Relaxed surfaces of Si16C15N (Pm)

Miller indices refer to the conventional cell with roughly a = 5.3 Å, b = 24.6 Å, c = 5.0 Å, beta = 90.0°. A slab's termination, or an adsorbate's site, needn't be the most stable one. Unless it was free, the lattice is the bulk crystal's, which may come from another functional.

A (100) slab (60 C, 4 N and 64 Si atoms), relaxed in r2SCAN with the first 64 atoms held:
128
Lattice="5.0493 0 0 0 24.6907 0 0 0 22.732" pbc="T T F"
C 1.895 4.642 9.578
Si 5.042 4.641 9.613
C 1.892 7.733 9.594
Si 5.044 7.729 9.598
C 1.893 10.808 9.597
Si 5.045 10.807 9.596
C 1.893 13.883 9.597
Si 5.045 13.884 9.596
C 1.892 16.958 9.594
Si 5.044 16.962 9.598
C 1.895 20.049 9.578
Si 5.042 20.05 9.613
Si 0.067 1.554 9.666
C 1.926 1.601 9.734
Si 0.067 23.137 9.666
C 1.926 23.09 9.734
Si 2.623 0 10.481
C 4.503 0 10.547
Si 2.534 3.14 10.536
C 4.43 3.108 10.535
Si 2.523 6.193 10.473
C 4.422 6.189 10.489
Si 2.525 9.27 10.482
C 4.423 9.268 10.485
Si 2.525 12.345 10.483
C 4.423 12.345 10.485
Si 2.525 15.421 10.482
C 4.423 15.423 10.485
Si 2.523 18.498 10.473
C 4.422 18.502 10.489
Si 2.534 21.551 10.536
C 4.43 21.583 10.535
C 1.971 0 12.243
N 1.856 3.308 12.185
N 1.856 21.382 12.185
Si 0.139 0 12.299
Si 0.061 3.127 12.281
Si 0.009 6.189 12.263
C 1.91 6.202 12.257
Si 0.012 9.269 12.259
C 1.909 9.273 12.259
Si 0.012 12.345 12.259
C 1.909 12.345 12.26
Si 0.012 15.422 12.259
C 1.909 15.417 12.259
Si 0.009 18.502 12.263
C 1.91 18.488 12.257
Si 0.061 21.563 12.281
Si 2.531 4.656 13.13
Si 2.541 7.737 13.142
C 4.438 7.73 13.149
Si 2.541 10.809 13.145
C 4.439 10.807 13.147
Si 2.541 13.882 13.145
C 4.439 13.884 13.147
Si 2.541 16.954 13.142
C 4.438 16.961 13.149
Si 2.531 20.034 13.13
C 4.59 1.568 13.191
C 4.431 4.639 13.158
C 4.431 20.051 13.158
C 4.59 23.122 13.191
Si 2.797 1.144 13.453
Si 2.797 23.547 13.453
Si 0.087 3.066 6.961
C 1.82 6.12 7.025
C 1.815 9.243 7.026
C 1.814 12.345 7.027
C 1.815 15.448 7.026
C 1.82 18.571 7.025
Si 0.087 21.625 6.961
C 1.841 0 7.199
N 1.833 3.056 7.201
Si 0.094 6.149 7.183
Si 0.093 9.251 7.164
Si 0.093 12.345 7.166
Si 0.093 15.439 7.164
Si 0.094 18.542 7.183
N 1.833 21.634 7.201
Si 0.104 0 7.292
Si 2.457 7.69 7.741
Si 2.455 10.796 7.746
Si 2.455 13.895 7.746
Si 2.457 17 7.741
Si 2.484 4.6 7.784
C 4.372 4.594 7.788
C 4.35 7.704 7.768
C 4.346 10.798 7.768
C 4.346 13.892 7.768
C 4.35 16.987 7.768
Si 2.484 20.091 7.784
C 4.372 20.096 7.788
Si 2.504 1.568 7.884
C 4.395 1.569 7.856
Si 2.504 23.122 7.884
C 4.395 23.122 7.856
C 1.877 4.629 14.939
C 1.877 20.061 14.939
Si 5.032 4.63 15.007
C 1.85 7.723 14.969
Si 5.009 7.725 14.998
C 1.845 10.805 14.972
Si 5.004 10.805 14.998
C 1.845 13.886 14.972
Si 5.004 13.886 14.998
C 1.85 16.968 14.969
Si 5.009 16.966 14.998
Si 5.032 20.06 15.007
Si 0.081 1.528 15.12
C 1.94 1.565 15.098
C 1.94 23.126 15.098
Si 0.081 23.163 15.12
Si 2.828 0 15.583
Si 2.719 3.115 15.6
Si 2.66 6.179 15.556
Si 2.646 9.264 15.575
Si 2.643 12.345 15.575
Si 2.646 15.427 15.575
Si 2.66 18.512 15.556
Si 2.719 21.576 15.6
C 4.378 6.18 15.715
C 4.366 9.265 15.721
C 4.363 12.345 15.72
C 4.366 15.426 15.721
C 4.378 18.511 15.715
C 4.439 3.102 15.761
C 4.439 21.589 15.761
C 4.563 0 15.928

A (010) slab (30 C, 2 N and 32 Si atoms), relaxed in r2SCAN with the first 40 atoms held:
64
Lattice="5.0493 0 0 0.0323 5.3247 0 0 0 36.9036" pbc="T T F"
Si 0.029 0.007 11.588
Si 2.534 3.587 11.6
C 4.43 3.585 11.569
N 1.856 5.236 11.769
Si 2.498 0.857 13.117
C 4.398 0.884 13.1
C 1.895 2.629 13.103
Si 5.042 2.664 13.102
C 4.422 3.54 14.649
Si 5.058 5.314 14.65
Si 2.523 3.524 14.653
C 1.91 5.308 14.663
Si 2.509 0.868 16.197
C 4.406 0.875 16.19
C 1.892 2.645 16.194
Si 5.044 2.648 16.189
Si 2.525 3.533 17.731
C 4.423 3.536 17.729
C 1.909 5.31 17.734
Si 5.061 5.31 17.729
Si 2.509 0.871 19.269
C 4.406 0.874 19.268
C 1.893 2.648 19.268
Si 5.045 2.647 19.267
Si 2.525 3.534 20.806
C 4.423 3.536 20.806
C 1.909 5.311 20.806
Si 5.061 5.309 20.806
Si 2.509 0.871 22.343
C 4.406 0.874 22.345
C 1.893 2.648 22.344
Si 5.045 2.647 22.345
Si 2.525 3.533 23.882
C 4.423 3.536 23.884
C 1.909 5.31 23.878
Si 5.061 5.31 23.883
Si 2.509 0.868 25.415
C 4.406 0.875 25.422
C 1.892 2.645 25.419
Si 5.044 2.648 25.423
C 4.418 0.944 7.022
C 1.896 2.692 7.022
Si 2.645 1.051 7.075
Si 0.159 2.527 7.161
Si 0.043 0.033 8.429
Si 2.583 3.59 8.43
C 1.923 0.02 8.529
C 4.463 3.604 8.496
Si 2.634 1.001 9.901
Si 0.04 2.698 10.013
C 4.497 0.905 10.065
C 1.934 2.729 10.074
Si 2.533 3.533 26.954
C 4.426 3.537 26.95
C 1.911 5.315 26.952
Si 5.058 5.313 26.976
Si 2.511 0.865 28.507
C 4.396 0.904 28.511
C 1.868 2.618 28.516
Si 5.021 2.666 28.542
Si 2.627 3.702 29.806
N 1.839 5.23 29.818
C 4.367 3.652 29.932
Si 0.071 5.299 30.029

A (110) slab (60 C, 4 N and 64 Si atoms), relaxed in r2SCAN with the first 56 atoms held:
128
Lattice="5.0493 0 0 0.0323 25.2583 0 0 0 25.6597" pbc="T T F"
Si 2.573 19.001 10.664
C 4.471 19.01 10.669
Si 0.044 14.31 10.772
C 1.941 14.31 10.773
Si 2.566 4.948 11.029
C 4.463 4.916 11.034
C 1.958 0.145 11.244
Si 0.099 0.177 11.168
Si 2.574 15.999 11.314
C 4.471 16.001 11.316
Si 0.044 11.302 11.421
C 1.941 11.307 11.419
Si 2.655 1.867 11.637
C 4.536 1.881 11.701
C 1.959 22.398 11.733
Si 0.057 22.406 11.767
Si 2.574 12.995 11.962
C 4.471 12.993 11.965
Si 0.041 8.293 12.074
C 1.942 8.304 12.065
C 4.495 24.099 12.344
Si 0.059 19.384 12.402
C 1.957 19.38 12.4
Si 2.598 24.068 12.352
N 1.888 5.46 12.605
Si 2.573 9.991 12.607
C 4.471 9.985 12.615
Si 0.093 5.304 12.737
Si 2.587 21.07 12.935
C 4.487 21.078 12.949
Si 0.06 16.375 13.05
C 1.957 16.374 13.051
Si 2.563 6.977 13.245
C 4.463 6.966 13.275
C 2.004 2.239 13.359
Si 0.171 2.25 13.414
Si 2.59 18.064 13.592
C 4.487 18.067 13.595
Si 0.06 13.367 13.699
C 1.957 13.368 13.699
C 4.623 3.972 13.955
N 1.921 24.25 13.999
Si 0.125 24.448 14.056
Si 2.59 15.058 14.241
C 4.487 15.058 14.243
Si 2.829 3.612 14.301
Si 0.059 10.358 14.349
C 1.957 10.362 14.345
C 4.623 0.905 14.616
C 1.974 21.437 14.68
Si 0.074 21.451 14.684
Si 2.829 1.375 14.783
Si 2.59 12.051 14.889
C 4.487 12.05 14.892
Si 0.057 7.343 15.015
C 1.959 7.337 14.981
C 1.856 7.067 6.946
Si 0.124 7.191 7.131
C 4.383 8.755 7.439
Si 0.137 4.089 7.543
Si 2.654 8.548 7.56
N 1.884 4.134 7.778
Si 2.548 5.749 8.035
C 4.438 5.749 8.027
C 1.884 1.142 8.407
Si 0.15 1.17 8.518
C 1.873 12.251 8.535
Si 2.551 2.816 8.747
C 4.439 2.82 8.734
Si 0.142 12.34 8.75
Si 0.165 23.368 8.849
Si 0.027 9.232 9.087
C 1.918 9.238 9.114
C 4.404 13.896 9.1
N 1.912 23.423 9.078
Si 2.672 13.7 9.195
Si 2.576 25.026 9.428
C 4.468 25.02 9.404
Si 2.555 10.928 9.628
C 4.447 10.903 9.647
C 1.921 20.378 9.594
Si 0.194 20.398 9.731
Si 0.054 6.21 9.811
C 1.957 6.207 9.796
Si 2.566 22.039 9.977
C 4.455 22.046 9.977
Si 2.576 7.907 10.333
C 4.474 7.916 10.332
C 1.932 17.339 10.251
Si 0.206 17.366 10.383
Si 0.078 3.217 10.511
C 1.977 3.236 10.525
Si 2.618 23.126 15.184
C 4.507 23.148 15.207
Si 2.743 8.988 15.264
Si 0.078 18.447 15.329
C 1.974 18.422 15.334
C 4.467 9.019 15.403
Si 0.129 4.346 15.847
C 1.989 4.38 15.821
Si 2.616 20.112 15.858
C 4.51 20.128 15.877
Si 2.783 5.999 15.968
Si 0.057 15.419 16.029
C 1.947 15.439 16.009
C 4.504 6.028 16.112
C 1.981 1.317 16.481
Si 0.122 1.356 16.491
Si 0.172 12.652 16.471
C 4.472 17.101 16.534
Si 2.871 2.948 16.623
C 1.903 12.454 16.564
Si 2.582 17.103 16.573
Si 2.692 14.009 16.912
C 1.957 23.541 16.95
C 4.606 3.022 16.957
Si 0.063 23.554 17.022
C 4.423 14.101 17.128
Si 2.794 25.159 17.286
C 4.514 25.205 17.441
Si 0.042 20.538 17.695
C 1.933 20.53 17.666
Si 2.737 22.161 17.891
Si 0.16 17.74 18.107
C 4.456 22.198 18.052
C 1.891 17.543 18.227
Si 2.691 19.095 18.559
C 4.417 19.188 18.763

A (120) slab (90 C, 6 N and 96 Si atoms), relaxed in r2SCAN with the first 80 atoms held:
192
Lattice="5.0493 0 0 0.0645 26.8894 0 0 0 28.0638" pbc="T T F"
Si 0.059 12.363 11.148
C 1.957 12.366 11.144
C 1.992 25.777 11.141
Si 0.089 25.792 11.173
Si 2.566 0.647 11.425
C 4.463 0.675 11.411
Si 2.59 14.129 11.351
C 4.487 14.128 11.354
C 2.004 4.206 11.749
Si 0.171 4.228 11.801
Si 0.076 17.656 11.763
C 1.973 17.657 11.764
C 4.623 6.021 11.998
Si 2.606 19.418 11.969
C 4.503 19.421 11.97
Si 2.829 5.735 12.407
Si 0.057 9.534 12.386
C 1.959 9.521 12.353
C 1.989 22.945 12.38
Si 0.092 22.95 12.381
Si 2.587 11.3 12.561
C 4.487 11.302 12.577
Si 2.619 24.708 12.577
C 4.519 24.718 12.589
N 1.888 1.144 13.006
Si 0.093 1.349 13.023
Si 0.076 14.831 12.982
C 1.973 14.836 12.98
C 4.623 3.141 13.241
Si 2.606 16.596 13.186
C 4.503 16.596 13.189
Si 2.829 3.634 13.314
Si 0.092 20.124 13.599
C 1.99 20.123 13.6
Si 0.131 6.72 13.657
C 1.99 6.79 13.7
Si 2.598 8.521 13.828
C 4.495 8.491 13.839
Si 2.622 21.886 13.804
C 4.519 21.889 13.806
Si 0.074 12.005 14.206
C 1.974 12.015 14.195
Si 0.106 25.42 14.219
C 2.007 25.405 14.218
Si 2.563 0.281 14.408
C 4.463 0.308 14.426
Si 2.605 13.774 14.4
C 4.503 13.771 14.409
Si 0.092 17.298 14.817
C 1.99 17.299 14.818
Si 0.131 3.867 14.888
C 1.99 3.851 14.968
Si 2.688 5.617 15.021
Si 2.622 19.062 15.022
C 4.519 19.063 15.024
C 4.568 5.643 15.081
N 1.921 9.329 15.275
Si 0.125 9.201 15.435
Si 0.108 22.591 15.435
C 2.006 22.586 15.436
Si 2.595 10.941 15.609
C 4.495 10.937 15.641
Si 2.638 24.347 15.639
C 4.535 24.356 15.642
C 1.959 0.997 16.03
Si 0.092 14.472 16.038
C 1.989 14.475 16.033
Si 0.057 1.011 16.062
Si 2.622 16.238 16.24
C 4.519 16.237 16.243
Si 2.598 2.755 16.315
C 4.495 2.784 16.301
C 2.036 6.314 16.639
Si 0.203 6.337 16.69
Si 0.108 19.765 16.653
C 2.006 19.766 16.654
C 4.655 8.13 16.888
Si 2.638 21.527 16.858
C 4.536 21.53 16.86
Si 2.862 7.844 17.297
C 1.879 15.566 6.906
C 1.862 2.09 7.048
Si 0.154 15.696 7.088
C 4.406 17.283 7.119
Si 0.127 2.229 7.184
C 4.396 3.832 7.184
Si 2.666 3.656 7.349
Si 2.676 17.113 7.274
C 1.873 7.42 7.544
C 1.895 20.879 7.542
Si 0.139 7.543 7.734
C 4.394 9.137 7.741
Si 0.162 21.001 7.724
C 4.42 22.593 7.752
Si 2.658 8.985 7.878
Si 2.689 22.435 7.887
Si 0.187 26.118 8.083
C 1.902 12.743 8.167
Si 2.548 14.444 8.211
C 4.44 14.455 8.236
Si 2.555 0.968 8.336
C 4.444 0.974 8.318
Si 0.177 12.805 8.32
N 1.953 26.237 8.326
Si 0.042 4.58 8.719
Si 0.056 18.031 8.658
C 1.944 18.041 8.693
C 1.935 4.618 8.761
C 4.456 6.34 8.95
Si 2.56 6.372 8.905
Si 2.585 19.792 8.864
C 4.474 19.771 8.895
Si 0.037 9.895 9.276
C 1.929 9.912 9.306
Si 0.062 23.353 9.287
C 1.959 23.383 9.298
C 4.448 11.644 9.51
Si 2.559 11.669 9.477
Si 2.623 25.127 9.506
C 4.504 25.106 9.534
Si 0.081 15.204 9.936
C 1.975 15.19 9.918
Si 0.064 1.734 9.98
C 1.966 1.728 10.018
Si 2.597 16.95 10.135
C 4.496 16.965 10.129
Si 2.621 3.491 10.179
C 4.511 3.52 10.192
N 1.918 7.162 10.436
Si 0.084 20.494 10.549
C 1.983 20.485 10.542
Si 0.11 7.085 10.56
Si 2.575 8.806 10.734
Si 2.614 22.259 10.744
C 4.513 22.266 10.75
C 4.477 8.824 10.756
C 1.999 11.619 17.245
Si 0.096 11.643 17.275
C 2.019 25.044 17.267
Si 0.121 25.064 17.264
Si 2.63 13.402 17.442
C 4.525 13.414 17.463
Si 2.652 26.809 17.457
C 4.551 26.836 17.476
N 1.939 3.294 17.885
Si 0.124 3.486 17.911
Si 0.103 16.942 17.871
C 2.003 16.926 17.875
Si 2.645 18.688 18.07
C 4.539 18.702 18.086
C 4.66 5.276 18.156
Si 2.821 5.622 18.192
Si 0.09 22.219 18.528
C 1.978 22.241 18.497
Si 0.176 8.796 18.614
C 2.031 8.888 18.59
Si 2.66 10.6 18.707
C 4.544 10.56 18.708
Si 2.626 23.985 18.737
C 4.516 23.976 18.703
C 1.943 0.652 19.111
Si 0.089 14.096 19.139
C 1.982 14.118 19.095
Si 0.05 0.644 19.15
Si 2.587 2.389 19.335
C 4.479 2.406 19.317
C 4.503 15.848 19.312
Si 2.614 15.863 19.342
Si 2.899 7.625 19.669
Si 2.752 21.082 19.686
Si 0.067 19.446 19.796
C 1.959 19.433 19.771
C 4.477 21.147 19.839
C 2.022 6.012 19.898
Si 0.161 6.07 19.911
C 4.638 7.796 20.013
N 1.951 11.405 20.129
Si 0.208 24.894 20.126
Si 0.199 11.36 20.247
Si 2.732 12.938 20.298
C 1.94 24.729 20.28
Si 2.74 26.32 20.29
C 4.479 12.975 20.436
C 4.47 26.452 20.479
Si 0.197 3.345 20.733
Si 0.188 16.776 20.731
C 1.931 3.156 20.843
C 1.919 16.605 20.88
Si 2.718 18.192 20.919
Si 2.766 4.729 20.952
C 4.444 18.324 21.1
C 4.488 4.882 21.158
